Relaxed structures from a DFT study of Ru(Me-amd)2 adsorbed on Ru(10-15)

They can include metastable forms and reference structures, such as a clean host or a free molecule. Learned potentials proposed many of the starting structures, and made any amorphous part.

A slab (C8H18N4Ru101), relaxed in rev-vdW-DF2 with the first 50 atoms held:
131
Lattice="14.2115 0 0 -6.4626 11.9131 0 0 0 25" pbc="T T F"
Ru 7.378 0.919 6
Ru 6.086 3.301 6
Ru 4.793 5.684 6
Ru 3.501 8.067 6
Ru 2.208 10.449 6
Ru 0.273 0.148 6.134
Ru -1.02 2.53 6.134
Ru -2.312 4.913 6.134
Ru -3.605 7.296 6.134
Ru -4.897 9.678 6.134
Ru 4.793 1.058 6.803
Ru 3.501 3.441 6.803
Ru 2.208 5.824 6.803
Ru 0.916 8.206 6.803
Ru -0.377 10.589 6.803
Ru 11.899 0.287 6.937
Ru 10.607 2.67 6.937
Ru 9.314 5.053 6.937
Ru 8.022 7.435 6.937
Ru 6.729 9.818 6.937
Ru 2.208 1.198 7.607
Ru 0.916 3.581 7.607
Ru -0.377 5.963 7.607
Ru -1.669 8.346 7.607
Ru -2.962 10.729 7.607
Ru 9.314 0.427 7.741
Ru 8.022 2.81 7.741
Ru 6.729 5.192 7.741
Ru 5.437 7.575 7.741
Ru 4.144 9.957 7.741
Ru -0.377 1.338 8.411
Ru -1.669 3.72 8.411
Ru -2.962 6.103 8.411
Ru -4.254 8.485 8.411
Ru -5.547 10.868 8.411
Ru 6.729 0.567 8.544
Ru 5.437 2.949 8.544
Ru 4.144 5.332 8.544
Ru 2.852 7.714 8.544
Ru 1.559 10.097 8.544
Ru 11.25 1.477 9.214
Ru 9.957 3.86 9.214
Ru 8.665 6.242 9.214
Ru 7.372 8.625 9.214
Ru 6.08 11.008 9.214
Ru 4.144 0.706 9.348
Ru 2.852 3.089 9.348
Ru 1.559 5.471 9.348
Ru 0.267 7.854 9.348
Ru -1.026 10.237 9.348
Ru 8.671 1.623 10.015
Ru 7.372 3.996 10.019
Ru 6.075 6.389 10.01
Ru 4.795 8.773 10.008
Ru 3.504 11.15 10.009
Ru 1.567 0.853 10.112
Ru 0.277 3.235 10.119
Ru -1.024 5.617 10.126
Ru -2.311 7.996 10.123
Ru -3.604 10.389 10.111
Ru 6.076 1.765 10.802
Ru 4.803 4.137 10.81
Ru 3.491 6.519 10.795
Ru 2.199 8.903 10.794
Ru 0.909 11.278 10.794
Ru 13.167 0.981 10.941
Ru 11.879 3.369 10.941
Ru 10.6 5.754 10.924
Ru 9.307 8.133 10.933
Ru 7.998 10.508 10.938
Ru 3.471 1.885 11.639
Ru 2.182 4.262 11.649
Ru -0.411 9.023 11.648
Ru -1.701 11.411 11.648
Ru 10.578 1.116 11.736
Ru 9.328 3.453 11.742
Ru 7.977 5.951 11.712
Ru 0.882 6.642 11.653
Ru 6.708 8.265 11.736
Ru 5.411 10.648 11.753
Ru 0.868 2.02 12.332
Ru -0.386 4.393 12.327
Ru -1.706 6.803 12.332
Ru -2.991 9.213 12.328
Ru -4.306 11.552 12.334
Ru 7.967 1.18 12.47
Ru 5.371 6.047 12.471
Ru 4.097 8.388 12.471
Ru 2.8 10.766 12.473
Ru 6.69 3.584 12.645
Ru 12.601 2.202 13.087
Ru 9.954 6.963 13.121
Ru 8.722 9.366 13.089
Ru 7.41 11.734 13.09
Ru 5.449 1.339 13.233
Ru 11.22 4.567 13.153
Ru 2.874 6.223 13.224
Ru 1.603 8.569 13.233
Ru 0.304 10.933 13.234
Ru 4.171 3.814 13.286
Ru 8.651 4.836 13.788
H 8.688 2.182 14.704
N 7.144 3.646 14.762
N 4.903 4.176 15.198
N -2.671 5.001 15.188
N 9.585 6.244 15.157
C 7.927 2.552 15.41
H -1.142 3.601 15.436
H 7.707 7.144 15.364
H -0.595 5.283 15.549
C 6.141 4.111 15.62
H 7.265 1.708 15.678
H 2.883 4.364 15.707
C 10.799 5.938 15.745
C -1.419 4.596 15.818
C 8.662 7.113 15.907
H 9.035 8.15 15.979
C 3.863 4.627 16.128
H 8.452 2.903 16.314
H 3.899 5.723 16.254
H -1.507 4.532 16.915
H 8.481 6.732 16.928
H -3.278 7.753 16.876
C 6.509 4.479 17.034
C -2.977 6.702 16.965
H 3.957 4.143 17.114
H 7.593 4.592 17.136
H -1.89 6.67 17.09
H 6.035 5.43 17.317
H 6.173 3.715 17.755
H 10.768 6.301 17.881

A slab (C8H18N4Ru101), relaxed in rev-vdW-DF2 with the first 50 atoms held:
131
Lattice="14.2115 0 0 -6.4626 11.9131 0 0 0 25" pbc="T T F"
Ru 7.378 0.919 6
Ru 6.086 3.301 6
Ru 4.793 5.684 6
Ru 3.501 8.067 6
Ru 2.208 10.449 6
Ru 0.273 0.148 6.134
Ru -1.02 2.53 6.134
Ru -2.312 4.913 6.134
Ru -3.605 7.296 6.134
Ru -4.897 9.678 6.134
Ru 4.793 1.058 6.803
Ru 3.501 3.441 6.803
Ru 2.208 5.824 6.803
Ru 0.916 8.206 6.803
Ru -0.377 10.589 6.803
Ru 11.899 0.287 6.937
Ru 10.607 2.67 6.937
Ru 9.314 5.053 6.937
Ru 8.022 7.435 6.937
Ru 6.729 9.818 6.937
Ru 2.208 1.198 7.607
Ru 0.916 3.581 7.607
Ru -0.377 5.963 7.607
Ru -1.669 8.346 7.607
Ru -2.962 10.729 7.607
Ru 9.314 0.427 7.741
Ru 8.022 2.81 7.741
Ru 6.729 5.192 7.741
Ru 5.437 7.575 7.741
Ru 4.144 9.957 7.741
Ru -0.377 1.338 8.411
Ru -1.669 3.72 8.411
Ru -2.962 6.103 8.411
Ru -4.254 8.485 8.411
Ru -5.547 10.868 8.411
Ru 6.729 0.567 8.544
Ru 5.437 2.949 8.544
Ru 4.144 5.332 8.544
Ru 2.852 7.714 8.544
Ru 1.559 10.097 8.544
Ru 11.25 1.477 9.214
Ru 9.957 3.86 9.214
Ru 8.665 6.242 9.214
Ru 7.372 8.625 9.214
Ru 6.08 11.008 9.214
Ru 4.144 0.706 9.348
Ru 2.852 3.089 9.348
Ru 1.559 5.471 9.348
Ru 0.267 7.854 9.348
Ru -1.026 10.237 9.348
Ru 8.671 1.621 10.011
Ru 7.381 4.004 10.02
Ru 6.084 6.388 10.01
Ru 4.795 8.765 10.01
Ru 3.491 11.144 10.006
Ru 1.573 0.843 10.121
Ru 0.272 3.231 10.126
Ru -1.018 5.607 10.122
Ru -2.31 8.005 10.118
Ru -3.606 10.376 10.128
Ru 6.089 1.753 10.804
Ru 4.778 4.142 10.803
Ru 3.497 6.524 10.799
Ru 2.199 8.899 10.806
Ru 0.909 11.298 10.805
Ru 13.188 0.987 10.943
Ru 11.897 3.362 10.916
Ru 10.605 5.745 10.932
Ru 9.291 8.12 10.945
Ru 7.992 10.523 10.96
Ru 10.627 1.072 11.722
Ru 3.474 1.883 11.655
Ru 9.281 3.551 11.742
Ru 2.17 4.267 11.655
Ru 7.998 5.881 11.729
Ru 0.88 6.646 11.657
Ru 6.713 8.261 11.735
Ru -0.4 9.044 11.655
Ru 5.414 10.658 11.706
Ru -1.697 11.412 11.65
Ru 0.911 2.021 12.34
Ru -0.437 4.394 12.345
Ru -1.666 6.828 12.317
Ru -3.024 9.146 12.35
Ru -4.311 11.537 12.354
Ru 8.002 1.269 12.549
Ru 6.654 3.632 12.481
Ru 5.387 6.006 12.477
Ru 4.088 8.394 12.475
Ru 2.793 10.764 12.486
Ru 12.541 2.174 13.122
Ru 11.232 4.604 13.121
Ru 10.018 6.896 13.131
Ru 8.704 9.331 13.108
Ru 5.487 1.429 13.237
Ru 4.182 3.817 13.241
Ru 2.894 6.199 13.236
Ru 1.607 8.578 13.246
Ru 0.322 10.979 13.242
Ru 7.386 11.777 13.153
Ru 10.051 2.366 13.888
N 10.468 5.571 14.85
H 6.974 9.514 14.921
N 6.215 11.477 14.881
N 11.892 1.777 15.05
H 5.212 9.609 15.075
N 9.159 3.672 15.305
H -1.99 6.661 15.27
C 6.157 10.097 15.379
C 11.893 0.441 15.465
C 9.373 4.954 15.476
H 7.055 3.471 15.58
H -1.891 3.711 15.736
H 8.007 1.997 15.828
C -2.874 6.298 15.809
C 8.003 3.082 15.993
H 7.42 5.683 15.97
C 12.278 2.695 16.143
H 8.722 6.864 16.227
C 8.459 5.804 16.317
H -3.383 7.168 16.255
H 3.882 11.123 16.291
H -0.934 2.427 16.526
H 6.265 10.057 16.475
C 10.978 0.056 16.598
H -2.548 5.626 16.623
H 10.323 0.894 16.864
H 11.552 2.675 16.974
H 8.036 3.284 17.078
H 8.488 5.516 17.382
H 5.075 11.655 17.495

A slab (C8H18N4Ru101), relaxed in rev-vdW-DF2 with the first 50 atoms held:
131
Lattice="14.2115 0 0 -6.4626 11.9131 0 0 0 25" pbc="T T F"
Ru 7.378 0.919 6
Ru 6.086 3.301 6
Ru 4.793 5.684 6
Ru 3.501 8.067 6
Ru 2.208 10.449 6
Ru 0.273 0.148 6.134
Ru -1.02 2.53 6.134
Ru -2.312 4.913 6.134
Ru -3.605 7.296 6.134
Ru -4.897 9.678 6.134
Ru 4.793 1.058 6.803
Ru 3.501 3.441 6.803
Ru 2.208 5.824 6.803
Ru 0.916 8.206 6.803
Ru -0.377 10.589 6.803
Ru 11.899 0.287 6.937
Ru 10.607 2.67 6.937
Ru 9.314 5.053 6.937
Ru 8.022 7.435 6.937
Ru 6.729 9.818 6.937
Ru 2.208 1.198 7.607
Ru 0.916 3.581 7.607
Ru -0.377 5.963 7.607
Ru -1.669 8.346 7.607
Ru -2.962 10.729 7.607
Ru 9.314 0.427 7.741
Ru 8.022 2.81 7.741
Ru 6.729 5.192 7.741
Ru 5.437 7.575 7.741
Ru 4.144 9.957 7.741
Ru -0.377 1.338 8.411
Ru -1.669 3.72 8.411
Ru -2.962 6.103 8.411
Ru -4.254 8.485 8.411
Ru -5.547 10.868 8.411
Ru 6.729 0.567 8.544
Ru 5.437 2.949 8.544
Ru 4.144 5.332 8.544
Ru 2.852 7.714 8.544
Ru 1.559 10.097 8.544
Ru 11.25 1.477 9.214
Ru 9.957 3.86 9.214
Ru 8.665 6.242 9.214
Ru 7.372 8.625 9.214
Ru 6.08 11.008 9.214
Ru 4.144 0.706 9.348
Ru 2.852 3.089 9.348
Ru 1.559 5.471 9.348
Ru 0.267 7.854 9.348
Ru -1.026 10.237 9.348
Ru 8.673 1.621 10.007
Ru 7.379 4.006 10.027
Ru 6.091 6.392 10.017
Ru 4.798 8.766 10.011
Ru 3.498 11.152 10.003
Ru 1.557 0.841 10.122
Ru 0.277 3.228 10.146
Ru -1.018 5.615 10.124
Ru -2.311 7.998 10.117
Ru -3.609 10.378 10.118
Ru 6.076 1.76 10.797
Ru 4.784 4.143 10.783
Ru 3.497 6.519 10.796
Ru 2.2 8.902 10.799
Ru 0.907 11.293 10.794
Ru 13.181 0.969 10.928
Ru 11.865 3.382 10.903
Ru 10.577 5.748 10.935
Ru 9.289 8.131 10.935
Ru 7.999 10.52 10.937
Ru 3.507 1.894 11.6
Ru 2.182 4.275 11.645
Ru -1.697 11.399 11.623
Ru 10.572 1.122 11.729
Ru 9.286 3.497 11.739
Ru 0.888 6.634 11.655
Ru 6.699 8.268 11.746
Ru -0.407 9.033 11.655
Ru 5.389 10.638 11.729
Ru 7.988 5.876 11.755
Ru -0.459 4.41 12.337
Ru -1.721 6.788 12.338
Ru -3.022 9.165 12.338
Ru -4.268 11.505 12.414
Ru 8 1.234 12.471
Ru 0.844 2.075 12.464
Ru 6.694 3.657 12.475
Ru 5.388 6.01 12.482
Ru 4.091 8.386 12.477
Ru 2.798 10.769 12.474
Ru 12.454 2.15 13.093
Ru 11.277 4.588 13.082
Ru 9.99 6.963 13.087
Ru 8.7 9.354 13.084
Ru 2.902 6.206 13.231
Ru 1.605 8.567 13.229
Ru 0.343 10.952 13.223
Ru 7.392 11.731 13.168
Ru 5.488 1.391 13.322
Ru 4.141 3.79 13.303
Ru 2.886 1.593 14.035
N 0.957 2.001 14.584
N 12.99 0.998 14.742
C 0.157 0.837 14.959
H 1.198 4.052 15.002
N 4.508 0.771 15.051
H -2.136 10.607 15.131
H 11.015 0.495 15.208
N 4.122 3.024 15.212
C 5.136 1.992 15.347
C 0.668 3.183 15.416
H -0.414 3.403 15.411
C 12 0.476 15.69
C -1.7 11.421 15.727
H -0.615 11.235 15.85
H 5.756 11.352 15.99
H -4.736 11.812 16.066
C 0.647 0.078 16.171
H 6.987 1.332 16.208
H 6.77 3.09 16.184
H 3.042 4.541 16.179
C 6.25 2.134 16.343
H 7.902 11.016 16.271
C 3.829 3.814 16.407
H 0.998 3.008 16.455
H 11.977 1.115 16.59
H 4.721 4.373 16.736
H -2.168 11.425 16.729
H 0.472 0.651 17.102
H 3.493 3.167 17.239
H 5.88 2.105 17.385

A slab (C8H18N4Ru101), relaxed in rev-vdW-DF2 with the first 50 atoms held:
131
Lattice="14.2115 0 0 -6.4626 11.9131 0 0 0 25" pbc="T T F"
Ru 7.378 0.919 6
Ru 6.086 3.301 6
Ru 4.793 5.684 6
Ru 3.501 8.067 6
Ru 2.208 10.449 6
Ru 0.273 0.148 6.134
Ru -1.02 2.53 6.134
Ru -2.312 4.913 6.134
Ru -3.605 7.296 6.134
Ru -4.897 9.678 6.134
Ru 4.793 1.058 6.803
Ru 3.501 3.441 6.803
Ru 2.208 5.824 6.803
Ru 0.916 8.206 6.803
Ru -0.377 10.589 6.803
Ru 11.899 0.287 6.937
Ru 10.607 2.67 6.937
Ru 9.314 5.053 6.937
Ru 8.022 7.435 6.937
Ru 6.729 9.818 6.937
Ru 2.208 1.198 7.607
Ru 0.916 3.581 7.607
Ru -0.377 5.963 7.607
Ru -1.669 8.346 7.607
Ru -2.962 10.729 7.607
Ru 9.314 0.427 7.741
Ru 8.022 2.81 7.741
Ru 6.729 5.192 7.741
Ru 5.437 7.575 7.741
Ru 4.144 9.957 7.741
Ru -0.377 1.338 8.411
Ru -1.669 3.72 8.411
Ru -2.962 6.103 8.411
Ru -4.254 8.485 8.411
Ru -5.547 10.868 8.411
Ru 6.729 0.567 8.544
Ru 5.437 2.949 8.544
Ru 4.144 5.332 8.544
Ru 2.852 7.714 8.544
Ru 1.559 10.097 8.544
Ru 11.25 1.477 9.214
Ru 9.957 3.86 9.214
Ru 8.665 6.242 9.214
Ru 7.372 8.625 9.214
Ru 6.08 11.008 9.214
Ru 4.144 0.706 9.348
Ru 2.852 3.089 9.348
Ru 1.559 5.471 9.348
Ru 0.267 7.854 9.348
Ru -1.026 10.237 9.348
Ru 8.675 1.622 10.009
Ru 7.385 4.006 10.018
Ru 6.082 6.384 10.026
Ru 4.799 8.772 10.012
Ru 3.5 11.152 10.006
Ru 1.564 0.856 10.146
Ru 0.265 3.223 10.123
Ru -1.024 5.61 10.124
Ru -2.311 8 10.115
Ru -3.602 10.377 10.119
Ru 6.073 1.761 10.795
Ru 4.782 4.137 10.791
Ru 3.489 6.528 10.787
Ru 2.202 8.906 10.799
Ru 0.906 11.287 10.797
Ru 13.189 0.984 10.936
Ru 11.872 3.369 10.915
Ru 10.582 5.741 10.936
Ru 9.294 8.116 10.929
Ru 8.003 10.497 10.923
Ru 3.477 1.88 11.636
Ru 2.226 4.291 11.571
Ru 0.879 6.657 11.636
Ru 10.574 1.109 11.747
Ru 7.989 5.88 11.75
Ru -0.406 9.028 11.655
Ru -1.704 11.423 11.655
Ru 9.285 3.494 11.752
Ru 6.696 8.249 11.753
Ru 5.402 10.636 11.752
Ru -1.716 6.782 12.337
Ru -3.003 9.158 12.337
Ru -4.295 11.508 12.331
Ru -0.454 4.447 12.398
Ru 7.967 1.242 12.476
Ru 0.877 1.929 12.514
Ru 6.69 3.624 12.47
Ru 5.374 6.012 12.481
Ru 4.106 8.423 12.47
Ru 2.795 10.774 12.478
Ru 12.482 2.142 13.105
Ru 11.284 4.604 13.076
Ru 9.999 6.963 13.086
Ru 8.698 9.326 13.081
Ru 7.372 11.623 13.079
Ru 5.495 1.422 13.225
Ru 1.603 8.587 13.227
Ru 0.308 10.96 13.23
Ru 4.127 3.791 13.309
Ru 2.825 6.176 13.286
Ru 1.459 4.077 13.928
H 3.043 1.247 14.551
N 1.142 2.129 14.687
N -1.178 2.23 15.076
C 2.265 1.396 15.313
N 2.322 5.463 15.303
N 4.308 4.241 15.352
H 10.982 2.13 15.457
C 0.055 2.322 15.54
H 0.433 6.34 15.463
H 5.895 2.906 15.607
H 1.921 0.407 15.663
H 6.339 4.597 15.888
C 3.523 5.148 15.914
C 11.899 2.434 15.979
C 5.539 3.85 16.041
C 1.349 6.267 16.064
H 2.717 1.953 16.15
H 11.798 3.5 16.254
H 1.711 7.292 16.252
H 11.991 1.829 16.896
C 0.312 2.575 17.004
H 1.103 5.79 17.03
H 5.379 3.701 17.122
H 1.311 2.997 17.159
C 3.901 5.853 17.188
H 3.528 6.884 17.177
H 4.987 5.885 17.318
H -0.426 3.278 17.411
H 0.244 1.642 17.589
H 3.464 5.352 18.069

A slab (C8H18N4Ru101), relaxed in rev-vdW-DF2 with the first 50 atoms held:
131
Lattice="14.2115 0 0 -6.4626 11.9131 0 0 0 25" pbc="T T F"
Ru 7.378 0.919 6
Ru 6.086 3.301 6
Ru 4.793 5.684 6
Ru 3.501 8.067 6
Ru 2.208 10.449 6
Ru 0.273 0.148 6.134
Ru -1.02 2.53 6.134
Ru -2.312 4.913 6.134
Ru -3.605 7.296 6.134
Ru -4.897 9.678 6.134
Ru 4.793 1.058 6.803
Ru 3.501 3.441 6.803
Ru 2.208 5.824 6.803
Ru 0.916 8.206 6.803
Ru -0.377 10.589 6.803
Ru 11.899 0.287 6.937
Ru 10.607 2.67 6.937
Ru 9.314 5.053 6.937
Ru 8.022 7.435 6.937
Ru 6.729 9.818 6.937
Ru 2.208 1.198 7.607
Ru 0.916 3.581 7.607
Ru -0.377 5.963 7.607
Ru -1.669 8.346 7.607
Ru -2.962 10.729 7.607
Ru 9.314 0.427 7.741
Ru 8.022 2.81 7.741
Ru 6.729 5.192 7.741
Ru 5.437 7.575 7.741
Ru 4.144 9.957 7.741
Ru -0.377 1.338 8.411
Ru -1.669 3.72 8.411
Ru -2.962 6.103 8.411
Ru -4.254 8.485 8.411
Ru -5.547 10.868 8.411
Ru 6.729 0.567 8.544
Ru 5.437 2.949 8.544
Ru 4.144 5.332 8.544
Ru 2.852 7.714 8.544
Ru 1.559 10.097 8.544
Ru 11.25 1.477 9.214
Ru 9.957 3.86 9.214
Ru 8.665 6.242 9.214
Ru 7.372 8.625 9.214
Ru 6.08 11.008 9.214
Ru 4.144 0.706 9.348
Ru 2.852 3.089 9.348
Ru 1.559 5.471 9.348
Ru 0.267 7.854 9.348
Ru -1.026 10.237 9.348
Ru 8.677 1.624 10.018
Ru 7.377 4.001 10.029
Ru 6.091 6.387 10.008
Ru 4.794 8.766 10.006
Ru 3.502 11.155 10.012
Ru 1.559 0.842 10.114
Ru 0.268 3.235 10.125
Ru -1.02 5.618 10.118
Ru -2.311 7.999 10.124
Ru -3.606 10.384 10.144
Ru 6.074 1.753 10.792
Ru 4.785 4.151 10.787
Ru 3.497 6.524 10.799
Ru 2.197 8.905 10.799
Ru 0.904 11.292 10.794
Ru 13.171 0.971 10.935
Ru 11.877 3.355 10.939
Ru 10.585 5.736 10.933
Ru 9.302 8.107 10.907
Ru 8.014 10.53 10.939
Ru 3.522 1.914 11.563
Ru 2.178 4.281 11.634
Ru -1.694 11.409 11.643
Ru 10.579 1.11 11.75
Ru 7.992 5.876 11.746
Ru 0.886 6.647 11.656
Ru 6.705 8.253 11.73
Ru -0.415 9.041 11.654
Ru 5.394 10.631 11.728
Ru 9.28 3.495 11.755
Ru -0.432 4.399 12.342
Ru -1.716 6.783 12.338
Ru -3.019 9.133 12.341
Ru 0.84 2.093 12.403
Ru 7.983 1.243 12.472
Ru 6.665 3.627 12.484
Ru 5.402 6.044 12.471
Ru 4.084 8.395 12.479
Ru 2.795 10.772 12.477
Ru -4.262 11.486 12.481
Ru 12.583 2.201 13.087
Ru 11.283 4.586 13.088
Ru 9.987 6.95 13.084
Ru 8.618 9.289 13.107
Ru 2.904 6.207 13.227
Ru 1.598 8.578 13.231
Ru 0.317 10.955 13.226
Ru 7.396 11.722 13.171
Ru 5.409 1.403 13.31
Ru 4.127 3.804 13.293
Ru 2.748 1.695 13.899
N -4.274 11.731 14.597
N 7.955 10.371 14.755
C -5.678 11.633 14.976
H -2.351 11.011 15.07
H 6.501 8.942 15.225
N 3.605 3.07 15.302
N 5.579 1.83 15.355
H 1.737 3.995 15.443
H -3.685 9.898 15.508
C -3.373 10.957 15.471
H 7.157 0.479 15.586
C 6.978 9.81 15.696
C 4.788 2.72 15.93
H 7.596 2.154 15.962
H 6.19 10.533 15.96
C 6.791 1.402 16.056
H 0.773 1.55 16.085
C 2.639 3.887 16.059
C 0.377 0.53 16.186
H 13.497 0.605 16.28
H 3.025 4.899 16.267
H -3.38 11.377 16.493
H 7.494 9.486 16.617
H 2.364 3.404 17.013
H 0.773 0.089 17.121
H 6.6 1.198 17.122
C 5.137 3.368 17.241
H 4.792 4.409 17.256
H 6.217 3.364 17.416
H 4.65 2.847 18.083
